Relaxed structures from a DFT study of interstitial H at the Si core of the basal 90° Shockley partial in SiC (P63mc)

They can include metastable forms and reference structures, such as a clean host or a free molecule. Learned potentials proposed many of the starting structures, and made any amorphous part.

The defect in the dipole's cell (C448HSi448, charge +2, net moment 1 μB), relaxed in r2SCAN:
897
Lattice="19.5527 -20.1928 -1.5565 17.7566 20.1928 1.5522 0 0 12.3107" pbc="T T T"
Si 8.973 -2.386 -0.185
C 8.889 -5.504 -0.064
C 17.581 -17.964 -0.017
Si 19.376 -17.34 -0.011
C 19.456 -15.448 -0.012
Si 15.946 -14.79 -0.014
Si 21.247 -14.823 -0.012
C 15.971 -12.903 -0.013
C 21.284 -12.921 -0.013
Si 14.209 -12.27 -0.014
Si 19.514 -12.287 -0.012
Si 24.854 -12.312 -0.019
C 14.205 -10.4 -0.014
C 19.521 -10.395 -0.011
C 24.865 -10.398 -0.013
Si 12.43 -9.787 -0.015
Si 17.743 -9.764 -0.011
Si 23.084 -9.759 -0.011
Si 28.433 -9.765 -0.016
C 12.411 -7.916 -0.02
C 17.72 -7.872 -0.01
C 23.076 -7.845 -0.007
C 28.442 -7.832 -0.009
Si 8.882 -7.351 -0.036
Si 14.17 -7.281 -0.012
Si 19.488 -7.243 -0.008
Si 24.857 -7.205 -0.006
Si 30.236 -7.212 -0.017
C 14.129 -5.405 -0.008
C 19.435 -5.35 -0.005
C 24.829 -5.286 0.001
C 30.261 -5.289 -0.022
Si 10.643 -4.886 -0.019
Si 5.409 -4.812 -0.022
Si 15.872 -4.748 -0.004
Si 21.197 -4.711 -0.005
Si 32.084 -4.694 -0.013
Si 26.618 -4.63 0.031
C 10.652 -3.056 -0.008
C 5.49 -2.926 -0.019
C 15.774 -2.856 0.004
C 21.084 -2.811 -0.005
C 32.163 -2.784 -0.02
Si 13.986 -2.253 0.005
Si 3.79 -2.238 0.01
Si 19.259 -2.2 -0.001
Si 24.641 -2.131 0.022
Si 30.382 -2.116 -0.032
C 13.785 -0.366 0.03
C 19.052 -0.313 0.003
C 36.007 -0.303 -0.011
C 26.565 -2.681 0.086
C 4.054 -0.346 0.07
Si 5.933 0.243 0.122
Si 11.989 0.229 0.072
Si 27.431 0.544 0.218
Si 9.405 0.205 1.202
H 26.251 0.172 1.197
C 8.072 -3.028 1.362
C 8.968 2.096 1.413
C 20.232 -17.98 1.531
C 22.12 -15.466 1.528
C 16.808 -15.431 1.524
Si 23.922 -14.852 1.521
Si 18.589 -14.806 1.525
C 13.326 -12.881 1.525
C 18.624 -12.911 1.526
C 23.954 -12.939 1.521
Si 16.859 -12.278 1.525
Si 22.18 -12.296 1.525
C 11.549 -10.41 1.524
C 16.86 -10.396 1.526
C 22.191 -10.394 1.527
C 27.54 -10.409 1.523
Si 9.773 -9.805 1.521
Si 15.085 -9.773 1.526
Si 20.409 -9.763 1.528
Si 25.761 -9.759 1.526
C 9.764 -7.943 1.51
C 15.063 -7.892 1.525
C 20.391 -7.861 1.531
C 25.762 -7.832 1.531
Si 11.529 -7.323 1.525
Si 16.823 -7.256 1.529
Si 22.165 -7.23 1.532
Si 27.549 -7.195 1.534
C 6.256 -5.456 1.515
C 11.508 -5.463 1.529
C 16.772 -5.37 1.534
C 22.117 -5.33 1.535
C 27.557 -5.267 1.546
Si 8.029 -4.876 1.457
Si 13.24 -4.786 1.53
Si 18.524 -4.727 1.535
Si 23.888 -4.685 1.537
Si 29.388 -4.665 1.532
C 2.888 -2.871 1.54
C 13.167 -2.896 1.543
C 18.413 -2.832 1.54
C 23.772 -2.783 1.542
C 29.459 -2.763 1.531
Si 6.372 -2.358 1.526
Si 11.394 -2.31 1.527
Si 16.606 -2.217 1.545
Si 21.929 -2.181 1.54
Si 33.122 -2.176 1.524
C 1.343 -0.317 1.548
C 21.684 -0.292 1.539
C 33.36 -0.28 1.496
Si 19.878 0.33 1.546
Si 35.168 0.339 1.521
Si 29.979 0.399 1.527
Si 24.839 0.548 1.481
C 3.353 2.194 1.55
C 19.722 2.221 1.546
C 24.914 2.367 1.549
Si 5.184 2.796 1.544
Si 10.752 2.757 1.516
Si 16.15 2.823 1.549
Si 21.457 2.872 1.544
Si 31.875 2.902 1.54
C 5.249 4.697 1.535
C 10.688 4.66 1.531
C 16.068 4.713 1.544
C 21.395 4.75 1.546
C 31.925 4.783 1.539
Si 7.057 5.307 1.508
Si 12.468 5.316 1.54
Si 17.835 5.357 1.545
Si 23.14 5.41 1.549
Si 28.428 5.46 1.544
C 7.078 7.23 1.527
C 12.444 7.227 1.541
C 17.799 7.251 1.544
C 23.119 7.282 1.545
C 28.424 7.319 1.539
Si 10.655 7.852 1.538
Si 16.011 7.871 1.544
Si 21.339 7.891 1.544
Si 26.651 7.92 1.544
C 10.658 9.773 1.542
C 16.007 9.765 1.544
C 21.329 9.765 1.542
C 26.644 9.776 1.536
Si 14.229 10.401 1.543
Si 19.557 10.398 1.543
Si 24.867 10.385 1.539
C 24.866 12.25 1.534
C 14.251 12.309 1.546
C 19.572 12.287 1.544
Si 16.041 12.929 1.546
Si 21.347 12.9 1.541
C 16.095 14.824 1.547
C 21.389 14.78 1.542
Si 17.893 15.449 1.548
Si 16.258 17.994 1.549
Si 27.673 -2.111 1.595
C 11.155 -0.421 1.593
C 16.393 -0.33 1.563
Si 3.153 0.303 1.566
Si 14.567 0.286 1.586
C 14.382 2.178 1.552
C 30.094 2.291 1.552
Si 26.67 2.978 1.603
C 26.664 4.827 1.562
C 18.003 17.347 1.553
C 28.204 -0.235 1.701
C 6.745 -0.523 1.758
C 8.277 -0.527 2.471
Si 8.807 -2.357 2.906
Si 8.882 -7.338 3.044
C 8.878 -5.48 3.019
Si 10.617 -4.83 3.049
C 24.348 -0.253 3.047
C 30.832 -0.252 3.02
Si 7.942 2.719 2.972
C 7.955 4.642 3.026
C 17.576 -17.963 3.063
Si 19.372 -17.339 3.068
C 19.453 -15.447 3.065
Si 15.955 -14.778 3.064
Si 21.244 -14.822 3.065
C 15.977 -12.896 3.065
C 21.283 -12.92 3.064
Si 14.211 -12.272 3.065
Si 19.513 -12.287 3.065
Si 24.856 -12.314 3.058
C 14.207 -10.403 3.065
C 19.52 -10.395 3.067
C 24.867 -10.399 3.064
Si 12.433 -9.792 3.062
Si 17.742 -9.766 3.067
Si 23.085 -9.759 3.066
Si 28.433 -9.764 3.064
C 12.418 -7.926 3.058
C 17.719 -7.873 3.068
C 23.076 -7.845 3.07
C 28.442 -7.831 3.073
Si 14.172 -7.282 3.063
Si 19.487 -7.243 3.07
Si 24.858 -7.206 3.07
Si 30.236 -7.212 3.075
C 14.132 -5.406 3.065
C 19.434 -5.351 3.074
C 24.831 -5.288 3.072
C 30.263 -5.29 3.083
Si 5.409 -4.817 3.064
Si 15.872 -4.746 3.073
Si 21.196 -4.713 3.075
Si 32.091 -4.701 3.073
Si 26.621 -4.63 3.072
C 5.496 -2.94 3.072
C 10.575 -2.936 3.057
C 15.77 -2.853 3.081
C 21.081 -2.815 3.08
C 32.184 -2.803 3.076
C 26.57 -2.682 3.068
Si 3.785 -2.248 3.08
Si 13.977 -2.247 3.087
Si 19.258 -2.201 3.081
Si 24.67 -2.141 3.054
Si 30.42 -2.121 3.069
C 13.699 -0.365 3.142
C 3.972 -0.35 3.109
C 19.051 -0.315 3.084
C 36 -0.302 3.073
Si 5.766 0.24 3.145
Si 0.507 0.322 3.092
Si 17.242 0.313 3.093
Si 22.497 0.362 3.079
Si 32.581 0.364 3.053
C 6.069 2.131 3.067
C 11.662 2.12 3.087
C 17.07 2.205 3.086
C 22.35 2.248 3.087
C 32.715 2.256 3.073
C 27.535 2.373 3.137
Si 2.491 2.831 3.092
Si 13.451 2.783 3.092
Si 18.819 2.846 3.084
Si 24.061 2.94 3.108
Si 34.495 2.875 3.074
Si 29.29 3.007 3.085
C 13.377 4.682 3.082
C 18.741 4.73 3.084
C 24.031 4.798 3.096
C 29.302 4.852 3.077
Si 9.759 5.278 3.065
Si 15.155 5.336 3.084
Si 20.496 5.378 3.084
Si 25.783 5.446 3.099
Si 31.077 5.443 3.077
C 9.758 7.208 3.075
C 15.122 7.239 3.083
C 20.464 7.262 3.083
C 25.771 7.307 3.085
Si 7.978 7.86 3.07
Si 13.332 7.86 3.082
Si 18.681 7.88 3.082
Si 23.994 7.906 3.083
Si 29.312 7.923 3.078
C 13.332 9.768 3.083
C 18.672 9.765 3.082
C 23.984 9.768 3.079
Si 11.554 10.416 3.081
Si 16.898 10.4 3.082
Si 22.211 10.392 3.08
C 11.569 12.343 3.084
C 16.919 12.298 3.084
C 22.217 12.27 3.079
Si 13.368 12.948 3.083
Si 18.7 12.918 3.083
Si 23.99 12.87 3.073
C 18.753 14.808 3.086
C 13.412 14.852 3.084
Si 20.54 15.428 3.084
Si 15.225 15.465 3.086
C 15.328 17.366 3.086
Si 18.912 17.979 3.093
Si 11.818 0.22 3.189
Si 27.89 0.569 3.412
Si 8.339 0.213 4.293
C 8.057 -3.007 4.496
Si 29.987 0.544 4.469
C 8.796 2.082 4.503
C 20.231 -17.978 4.605
Si 22.041 -17.359 4.609
C 22.12 -15.464 4.603
C 16.805 -15.433 4.603
Si 23.921 -14.85 4.596
Si 18.588 -14.807 4.605
C 13.323 -12.887 4.604
C 18.623 -12.912 4.605
C 23.954 -12.938 4.597
Si 16.859 -12.278 4.605
Si 22.179 -12.296 4.602
C 11.55 -10.409 4.601
C 16.86 -10.396 4.606
C 22.191 -10.394 4.605
C 27.539 -10.41 4.6
Si 9.773 -9.806 4.596
Si 15.085 -9.772 4.604
Si 20.409 -9.762 4.606
Si 25.761 -9.759 4.603
C 9.765 -7.945 4.583
C 15.062 -7.89 4.604
C 20.392 -7.86 4.608
C 25.76 -7.831 4.609
Si 11.528 -7.321 4.588
Si 16.823 -7.256 4.607
Si 22.168 -7.228 4.609
Si 27.544 -7.187 4.612
C 6.257 -5.462 4.596
C 11.507 -5.458 4.582
C 16.771 -5.37 4.611
C 22.125 -5.326 4.613
C 27.534 -5.244 4.622
Si 8.02 -4.867 4.556
Si 13.246 -4.797 4.604
Si 18.523 -4.728 4.613
Si 23.901 -4.68 4.613
Si 29.34 -4.614 4.607
C 2.891 -2.865 4.62
C 13.181 -2.917 4.615
C 18.411 -2.834 4.619
C 23.811 -2.769 4.613
C 29.334 -2.629 4.6
Si 11.413 -2.364 4.627
Si 6.376 -2.299 4.608
Si 16.607 -2.217 4.621
Si 21.945 -2.185 4.616
Si 33.131 -2.177 4.607
C 1.359 -0.317 4.639
C 16.405 -0.331 4.629
C 21.696 -0.299 4.613
C 33.362 -0.282 4.607
Si 14.591 0.288 4.643
Si 19.879 0.331 4.621
Si 35.167 0.339 4.616
Si 25.113 0.398 4.6
C 3.368 2.188 4.633
C 14.398 2.181 4.625
C 19.721 2.22 4.624
C 24.963 2.286 4.627
C 30.144 2.391 4.613
Si 10.682 2.684 4.6
Si 5.204 2.782 4.627
Si 16.158 2.826 4.624
Si 21.455 2.873 4.624
Si 31.902 2.943 4.612
C 10.655 4.62 4.611
C 5.256 4.687 4.615
C 16.072 4.715 4.622
C 21.394 4.751 4.624
C 26.666 4.834 4.64
C 31.942 4.81 4.614
Si 7.064 5.293 4.588
Si 12.451 5.296 4.617
Si 17.837 5.359 4.622
Si 23.138 5.419 4.627
Si 28.43 5.456 4.624
C 7.08 7.222 4.604
C 12.436 7.216 4.619
C 17.8 7.252 4.622
C 23.117 7.287 4.623
C 28.427 7.317 4.619
Si 10.652 7.853 4.615
Si 16.012 7.871 4.621
Si 21.338 7.893 4.622
Si 26.653 7.918 4.622
C 10.658 9.773 4.619
C 16.007 9.766 4.621
C 21.328 9.766 4.62
C 26.643 9.773 4.613
Si 14.23 10.404 4.621
Si 19.556 10.398 4.621
Si 24.868 10.387 4.616
C 14.251 12.312 4.622
C 19.571 12.286 4.622
C 24.867 12.254 4.611
Si 16.041 12.93 4.623
Si 21.346 12.899 4.619
C 16.095 14.825 4.624
C 21.388 14.779 4.621
Si 17.893 15.451 4.625
C 18.003 17.349 4.631
Si 16.255 17.994 4.628
Si 27.388 -2.084 4.661
C 6.593 -0.403 4.687
Si 3.182 0.298 4.666
Si 26.671 2.985 4.656
C 11.024 -0.534 4.837
C 26.886 -0.238 4.751
C 9.482 -0.554 5.513
Si 8.973 -2.386 5.971
C 17.579 -17.964 6.138
Si 19.375 -17.341 6.144
C 19.455 -15.448 6.143
Si 15.945 -14.79 6.141
Si 21.246 -14.823 6.143
C 15.971 -12.903 6.142
C 21.284 -12.921 6.142
Si 14.209 -12.27 6.141
Si 19.514 -12.287 6.143
Si 24.854 -12.312 6.136
C 14.205 -10.4 6.141
C 19.521 -10.395 6.144
C 24.865 -10.399 6.142
Si 12.43 -9.787 6.14
Si 17.743 -9.765 6.144
Si 23.084 -9.759 6.144
Si 28.433 -9.765 6.14
C 12.411 -7.916 6.136
C 17.72 -7.872 6.146
C 23.075 -7.846 6.148
C 28.441 -7.831 6.146
Si 8.882 -7.351 6.119
Si 14.17 -7.281 6.143
Si 19.488 -7.243 6.148
Si 24.857 -7.207 6.149
Si 30.235 -7.21 6.138
C 8.889 -5.504 6.092
C 14.129 -5.405 6.147
C 30.258 -5.285 6.134
Si 10.643 -4.886 6.136
Si 5.409 -4.812 6.133
Si 32.082 -4.692 6.142
C 10.652 -3.056 6.147
C 5.49 -2.926 6.136
C 32.158 -2.781 6.136
Si 30.374 -2.113 6.123
C 24.289 -0.262 6.131
C 36.01 -0.304 6.149
C 30.631 -0.216 6.075
Si 32.507 0.376 6.122
C 11.689 2.122 6.143
Si 7.953 2.722 6.091
Si 24.069 2.938 6.15
C 7.958 4.645 6.126
Si 9.759 5.282 6.145
Si 7.978 7.86 6.147
C 19.435 -5.351 6.151
C 24.829 -5.289 6.156
Si 15.872 -4.748 6.151
Si 21.198 -4.713 6.152
Si 26.618 -4.634 6.182
C 15.773 -2.857 6.16
C 21.085 -2.814 6.154
C 26.564 -2.691 6.236
Si 13.985 -2.254 6.161
Si 3.791 -2.238 6.165
Si 19.259 -2.202 6.157
Si 24.656 -2.142 6.177
C 13.784 -0.366 6.185
C 4.055 -0.346 6.225
C 19.053 -0.315 6.164
Si 11.988 0.229 6.228
Si 0.503 0.323 6.166
Si 17.233 0.312 6.172
Si 22.494 0.363 6.153
C 6.099 2.14 6.183
C 17.068 2.204 6.167
C 22.354 2.248 6.16
C 32.698 2.259 6.151
C 27.52 2.358 6.207
Si 13.463 2.795 6.155
Si 18.819 2.845 6.164
Si 34.489 2.872 6.155
Si 29.285 2.964 6.163
C 13.382 4.689 6.157
C 18.741 4.729 6.162
C 24.034 4.797 6.16
C 29.295 4.825 6.162
Si 15.158 5.34 6.158
Si 20.496 5.377 6.163
Si 25.785 5.448 6.174
Si 31.07 5.433 6.155
C 9.759 7.211 6.152
C 15.124 7.241 6.159
C 20.464 7.262 6.161
C 25.771 7.308 6.163
Si 13.333 7.859 6.157
Si 18.681 7.88 6.161
Si 23.994 7.907 6.161
Si 29.313 7.926 6.156
C 13.334 9.766 6.158
C 18.672 9.765 6.16
C 23.984 9.769 6.156
Si 11.556 10.412 6.159
Si 16.898 10.4 6.16
Si 22.211 10.392 6.158
C 11.574 12.333 6.163
C 16.918 12.298 6.162
C 22.217 12.269 6.157
Si 13.37 12.946 6.164
Si 18.7 12.919 6.161
Si 23.991 12.867 6.152
C 13.417 14.849 6.167
C 18.753 14.809 6.163
Si 20.54 15.43 6.162
Si 15.227 15.464 6.165
C 15.334 17.364 6.168
Si 18.914 17.98 6.173
Si 5.933 0.243 6.277
Si 27.238 0.557 6.429
Si 9.405 0.204 7.357
C 8.072 -3.028 7.518
Si 8.029 -4.876 7.612
Si 25.028 0.538 7.621
C 8.968 2.096 7.569
C 20.232 -17.98 7.686
C 22.12 -15.466 7.683
C 16.807 -15.431 7.679
Si 23.922 -14.852 7.677
Si 18.588 -14.806 7.681
C 13.327 -12.88 7.681
C 18.623 -12.911 7.681
C 23.954 -12.939 7.677
Si 16.859 -12.278 7.68
Si 22.18 -12.297 7.681
C 11.549 -10.409 7.68
C 16.86 -10.397 7.681
C 22.191 -10.395 7.683
C 27.54 -10.409 7.678
Si 9.773 -9.804 7.677
Si 15.085 -9.774 7.681
Si 20.409 -9.763 7.684
Si 25.76 -9.759 7.681
C 9.764 -7.943 7.665
C 15.062 -7.892 7.681
C 20.391 -7.862 7.686
C 25.761 -7.833 7.687
Si 11.529 -7.323 7.68
Si 16.823 -7.256 7.685
Si 22.166 -7.231 7.687
Si 27.548 -7.196 7.69
C 6.256 -5.456 7.67
C 11.508 -5.464 7.684
C 16.771 -5.371 7.689
C 22.118 -5.332 7.691
C 27.554 -5.269 7.701
Si 13.24 -4.786 7.686
Si 18.523 -4.729 7.69
Si 23.89 -4.686 7.693
Si 29.381 -4.661 7.687
C 2.889 -2.871 7.696
C 13.167 -2.896 7.699
C 18.411 -2.834 7.695
C 23.779 -2.783 7.698
C 29.442 -2.751 7.686
Si 6.373 -2.358 7.681
Si 11.394 -2.31 7.682
Si 16.605 -2.217 7.7
Si 21.936 -2.184 7.695
Si 33.118 -2.175 7.679
Si 27.642 -2.118 7.75
C 11.155 -0.421 7.749
C 1.345 -0.317 7.705
C 16.39 -0.331 7.718
C 21.703 -0.295 7.696
C 33.354 -0.28 7.653
Si 3.155 0.302 7.722
Si 14.565 0.285 7.741
Si 19.887 0.33 7.702
Si 35.166 0.338 7.677
Si 29.929 0.418 7.66
C 3.354 2.194 7.705
C 14.381 2.178 7.707
C 19.728 2.221 7.701
C 30.081 2.297 7.704
C 24.931 2.37 7.71
Si 5.184 2.796 7.699
Si 10.752 2.757 7.671
Si 16.15 2.823 7.704
Si 21.464 2.872 7.7
Si 31.868 2.903 7.693
C 5.249 4.697 7.69
C 10.688 4.66 7.687
C 16.067 4.713 7.7
C 21.398 4.75 7.702
C 26.669 4.842 7.72
C 31.922 4.783 7.694
Si 7.057 5.307 7.664
Si 12.468 5.316 7.696
Si 17.834 5.358 7.7
Si 23.144 5.408 7.705
Si 28.431 5.466 7.698
C 7.078 7.23 7.682
C 12.444 7.227 7.697
C 17.798 7.251 7.699
C 23.12 7.281 7.7
C 28.427 7.323 7.694
Si 10.654 7.852 7.693
Si 16.011 7.871 7.699
Si 21.34 7.891 7.699
Si 26.652 7.921 7.699
C 10.658 9.773 7.697
C 16.007 9.765 7.699
C 21.329 9.765 7.697
C 26.644 9.777 7.691
Si 14.229 10.402 7.699
Si 19.557 10.397 7.698
Si 24.867 10.386 7.694
C 14.251 12.31 7.702
C 19.572 12.287 7.699
C 24.866 12.25 7.689
Si 16.041 12.929 7.701
Si 21.347 12.9 7.697
C 16.096 14.824 7.704
C 21.389 14.78 7.697
Si 17.894 15.449 7.704
C 18.004 17.346 7.71
Si 16.258 17.994 7.706
Si 26.678 2.999 7.751
C 6.745 -0.523 7.913
C 28.088 -0.238 7.86
C 8.277 -0.527 8.627
Si 8.807 -2.357 9.061
Si 7.942 2.719 9.127
C 17.575 -17.963 9.216
Si 19.371 -17.339 9.222
C 19.453 -15.447 9.22
Si 15.956 -14.777 9.22
Si 21.244 -14.822 9.22
C 15.977 -12.896 9.221
C 21.282 -12.92 9.219
Si 14.211 -12.272 9.221
Si 19.513 -12.287 9.221
Si 24.856 -12.314 9.213
C 14.207 -10.403 9.221
C 19.52 -10.395 9.222
C 24.867 -10.4 9.22
Si 12.433 -9.792 9.218
Si 17.742 -9.766 9.222
Si 23.084 -9.76 9.222
Si 28.433 -9.765 9.22
C 12.417 -7.926 9.214
C 17.719 -7.873 9.224
C 23.076 -7.846 9.225
C 28.441 -7.831 9.229
Si 8.882 -7.338 9.2
Si 14.172 -7.282 9.218
Si 19.487 -7.244 9.225
Si 24.857 -7.208 9.226
Si 30.235 -7.211 9.23
C 8.878 -5.48 9.175
C 14.132 -5.406 9.22
C 19.434 -5.352 9.229
C 24.83 -5.291 9.229
C 30.26 -5.287 9.237
Si 5.41 -4.817 9.22
Si 10.617 -4.83 9.205
Si 15.871 -4.746 9.228
Si 21.196 -4.714 9.229
Si 32.088 -4.699 9.228
Si 26.619 -4.636 9.231
C 5.496 -2.941 9.228
C 10.575 -2.936 9.212
C 15.769 -2.853 9.236
C 21.08 -2.818 9.231
C 32.175 -2.799 9.231
C 26.568 -2.694 9.231
Si 3.786 -2.248 9.235
Si 13.976 -2.247 9.243
Si 19.258 -2.202 9.234
Si 24.68 -2.14 9.211
Si 30.408 -2.121 9.22
C 19.047 -0.316 9.232
C 36 -0.302 9.227
C 24.414 -0.246 9.188
C 30.793 -0.248 9.153
Si 0.508 0.322 9.246
Si 17.241 0.312 9.244
Si 22.533 0.365 9.219
Si 32.562 0.367 9.197
C 6.069 2.131 9.222
C 11.662 2.12 9.243
C 17.07 2.205 9.24
C 22.359 2.247 9.241
C 32.708 2.257 9.225
Si 2.49 2.831 9.247
Si 13.45 2.783 9.247
Si 18.82 2.847 9.237
Si 34.492 2.874 9.228
Si 29.288 3.012 9.243
C 7.955 4.642 9.182
C 13.377 4.682 9.237
C 18.741 4.731 9.238
C 29.302 4.854 9.233
Si 9.759 5.278 9.221
Si 15.155 5.336 9.239
Si 20.496 5.378 9.238
Si 31.077 5.444 9.233
C 9.758 7.208 9.231
C 15.122 7.239 9.238
C 20.464 7.263 9.238
C 25.772 7.31 9.242
Si 7.978 7.86 9.225
Si 13.332 7.86 9.238
Si 18.681 7.881 9.237
Si 23.994 7.907 9.239
Si 29.313 7.925 9.234
C 13.332 9.768 9.238
C 18.672 9.765 9.237
C 23.984 9.769 9.234
Si 11.553 10.417 9.236
Si 16.898 10.4 9.238
Si 22.211 10.392 9.236
C 11.568 12.344 9.24
C 16.919 12.298 9.239
C 22.217 12.27 9.235
Si 13.367 12.949 9.239
Si 18.7 12.918 9.239
Si 23.99 12.87 9.228
C 18.754 14.808 9.241
C 13.41 14.853 9.239
Si 20.54 15.428 9.239
Si 15.224 15.466 9.241
C 15.325 17.367 9.242
Si 18.913 17.979 9.249
C 13.698 -0.366 9.298
C 3.973 -0.35 9.264
Si 5.767 0.24 9.301
Si 11.818 0.22 9.344
C 27.534 2.378 9.295
Si 24.069 2.936 9.263
C 24.035 4.798 9.252
Si 25.784 5.45 9.255
Si 27.875 0.576 9.585
Si 8.339 0.213 10.449
Si 29.986 0.547 10.624
C 9.765 -7.945 10.738
Si 11.528 -7.32 10.744
C 11.507 -5.458 10.738
Si 8.02 -4.867 10.711
C 8.057 -3.007 10.651
C 21.687 -0.298 10.742
C 8.796 2.082 10.658
Si 7.064 5.293 10.743
C 20.231 -17.978 10.76
Si 22.04 -17.359 10.764
C 22.12 -15.464 10.758
C 16.806 -15.433 10.758
Si 23.921 -14.85 10.752
Si 18.589 -14.807 10.76
C 13.323 -12.888 10.76
C 18.624 -12.912 10.76
C 23.954 -12.938 10.752
Si 16.86 -12.278 10.761
Si 22.179 -12.296 10.758
C 11.55 -10.41 10.757
C 16.86 -10.396 10.761
C 22.191 -10.394 10.76
C 27.539 -10.41 10.755
Si 9.773 -9.806 10.752
Si 15.085 -9.772 10.759
Si 20.409 -9.762 10.761
Si 25.76 -9.759 10.759
C 15.062 -7.89 10.759
C 20.392 -7.86 10.764
C 25.76 -7.831 10.765
Si 16.823 -7.256 10.762
Si 22.168 -7.227 10.765
Si 27.544 -7.188 10.769
C 6.257 -5.463 10.752
C 16.771 -5.37 10.766
C 22.125 -5.325 10.768
C 27.533 -5.245 10.781
Si 13.246 -4.797 10.76
Si 18.523 -4.728 10.768
Si 23.9 -4.678 10.768
Si 29.34 -4.617 10.764
C 2.891 -2.865 10.775
C 13.181 -2.917 10.77
C 18.41 -2.834 10.772
C 23.809 -2.767 10.765
C 29.334 -2.63 10.758
Si 11.414 -2.364 10.782
Si 6.377 -2.299 10.764
Si 16.607 -2.217 10.775
Si 21.942 -2.183 10.765
Si 33.129 -2.177 10.76
Si 27.391 -2.095 10.819
C 6.594 -0.403 10.843
C 1.359 -0.317 10.794
C 16.405 -0.331 10.782
C 33.353 -0.281 10.75
Si 3.182 0.298 10.821
Si 14.591 0.288 10.798
Si 19.877 0.329 10.762
Si 35.163 0.34 10.765
Si 25.109 0.406 10.78
C 3.368 2.188 10.789
C 14.397 2.181 10.78
C 19.72 2.22 10.775
C 24.962 2.291 10.791
C 30.145 2.393 10.769
Si 10.682 2.684 10.755
Si 5.204 2.782 10.782
Si 16.157 2.826 10.778
Si 21.454 2.872 10.775
Si 31.903 2.944 10.768
Si 26.668 2.988 10.811
C 10.655 4.62 10.766
C 5.256 4.687 10.77
C 16.072 4.715 10.777
C 21.394 4.751 10.777
C 26.666 4.834 10.798
C 31.942 4.811 10.77
Si 12.451 5.296 10.773
Si 17.837 5.359 10.777
Si 23.137 5.42 10.78
Si 28.43 5.456 10.78
C 7.08 7.222 10.76
C 12.436 7.216 10.774
C 17.8 7.252 10.776
C 23.116 7.288 10.777
C 28.427 7.317 10.775
Si 10.652 7.853 10.77
Si 16.012 7.871 10.776
Si 21.338 7.893 10.777
Si 26.652 7.919 10.778
C 10.658 9.773 10.774
C 16.007 9.766 10.776
C 21.328 9.767 10.775
C 26.643 9.774 10.769
Si 14.23 10.404 10.776
Si 19.556 10.398 10.776
Si 24.868 10.387 10.771
C 14.251 12.313 10.777
C 19.571 12.286 10.777
C 24.867 12.254 10.766
Si 16.041 12.93 10.778
Si 21.346 12.899 10.775
C 16.095 14.826 10.779
C 21.389 14.779 10.776
Si 17.893 15.451 10.78
C 18.003 17.35 10.786
Si 16.255 17.994 10.782
C 26.893 -0.239 10.936
C 11.024 -0.534 10.992
C 9.483 -0.554 11.669
C 30.65 -0.217 12.226
Si 7.953 2.722 12.246
C 24.228 -0.255 12.274
Si 0.501 0.323 12.32
Si 17.233 0.312 12.325
Si 22.458 0.354 12.284
Si 32.514 0.377 12.272
C 6.099 2.14 12.338
C 11.689 2.122 12.298
C 17.067 2.204 12.321
C 22.344 2.248 12.311
C 32.703 2.259 12.305
Si 13.463 2.795 12.31
Si 18.818 2.844 12.317
Si 24.056 2.946 12.303
Si 34.491 2.872 12.31
Si 29.296 2.965 12.326
C 7.958 4.645 12.281
C 13.382 4.689 12.312
C 18.741 4.729 12.316
C 24.028 4.802 12.314
C 29.295 4.823 12.319
Si 9.759 5.282 12.3
Si 15.158 5.339 12.314
Si 20.496 5.377 12.317
Si 25.781 5.446 12.33
Si 31.072 5.433 12.312
C 9.759 7.211 12.308
C 15.124 7.241 12.314
C 20.464 7.262 12.316
C 25.77 7.307 12.319
Si 7.978 7.86 12.302
Si 13.333 7.859 12.312
Si 18.681 7.88 12.316
Si 23.993 7.906 12.316
Si 29.312 7.924 12.313
C 13.334 9.766 12.313
C 18.672 9.765 12.315
C 23.984 9.769 12.311
Si 11.556 10.412 12.314
Si 16.898 10.4 12.316
Si 22.21 10.392 12.313
C 11.574 12.333 12.317
C 16.918 12.298 12.317
C 22.217 12.269 12.312
Si 13.37 12.946 12.318
Si 18.7 12.919 12.316
Si 23.991 12.867 12.307
C 13.417 14.849 12.32
C 18.753 14.809 12.318
Si 20.54 15.43 12.318
Si 15.227 15.465 12.319
C 15.332 17.365 12.322
Si 18.914 17.98 12.328
C 27.521 2.349 12.364
